Relaxed point defects in RbZnHTe (P21/m)

Each is one defect in a periodic cell, named by the atoms that it adds and removes. Nearby atoms may have rearranged, and its site needn't be the most stable one. Unless it was free, the lattice is the bulk crystal's, which may come from another functional.

One Zn vacancy (H16Rb16Te16Zn15), relaxed in r2SCAN+rVV10:
63
Lattice="-6.7492 0 -10.3717 10.4753 -8.6337 -0.0985 0 -17.2674 0" pbc="T T T"
Zn -5.748 -16.192 -9.502
Zn -5.748 -11.868 -9.502
Zn -5.851 -7.541 -9.51
Zn -5.851 -3.252 -9.51
Te -3.283 -7.523 -9.095
Te -3.283 -3.269 -9.095
Rb 0.287 -16.332 -8.933
Te -3.236 -16.129 -8.93
Te -3.236 -11.931 -8.93
Rb 0.287 -11.728 -8.933
Rb 0.265 -20.522 -8.794
Rb 0.265 -7.537 -8.794
Te 3.357 -22.663 -8.625
Te 3.35 -18.355 -8.648
Te 3.296 -14.03 -8.605
Te 3.35 -9.704 -8.648
Zn -2.714 -18.356 -7.601
Zn -2.714 -9.703 -7.601
Zn -2.693 -5.396 -7.577
H -1.131 -14.03 -7.407
H -1.101 -18.401 -7.285
H -1.101 -9.659 -7.285
H -1.087 -5.396 -7.286
H -0.433 -14.03 -7.122
H -3.641 -9.651 -6.268
H -3.629 -5.396 -6.263
H -3.641 -1.141 -6.268
Rb 5.119 -20.435 -6.126
Rb 5.164 -16.162 -6.095
Rb 5.164 -11.897 -6.095
Rb 5.119 -7.624 -6.126
Rb -1.53 -9.697 -4.364
Rb -1.53 -1.095 -4.364
Rb -1.466 -14.03 -4.27
Rb -1.516 -5.396 -4.334
H 7.265 -24.729 -4.241
H 7.265 -20.597 -4.241
H 7.285 -16.169 -4.149
H 7.285 -11.891 -4.149
H 4.736 -20.535 -3.189
H 4.736 -7.525 -3.189
H 4.731 -16.181 -3.113
H 4.731 -11.879 -3.113
Zn 6.339 -20.551 -2.903
Zn 6.339 -7.509 -2.903
Zn 6.337 -16.183 -2.848
Zn 6.337 -11.876 -2.848
Te 0.334 -16.175 -1.816
Te 0.334 -11.885 -1.816
Te 0.303 -7.557 -1.814
Te 0.303 -3.235 -1.814
Rb 3.366 -5.396 -1.655
Rb 3.385 -18.304 -1.528
Rb 3.398 -14.03 -1.506
Rb 3.385 -9.756 -1.528
Te 6.936 -22.663 -1.356
Te 6.939 -18.4 -1.416
Te 6.939 -9.659 -1.416
Te 6.929 -14.03 -1.329
Zn 9.516 -22.663 -0.895
Zn 9.509 -18.371 -0.943
Zn 9.5 -14.03 -0.919
Zn 9.509 -9.688 -0.943
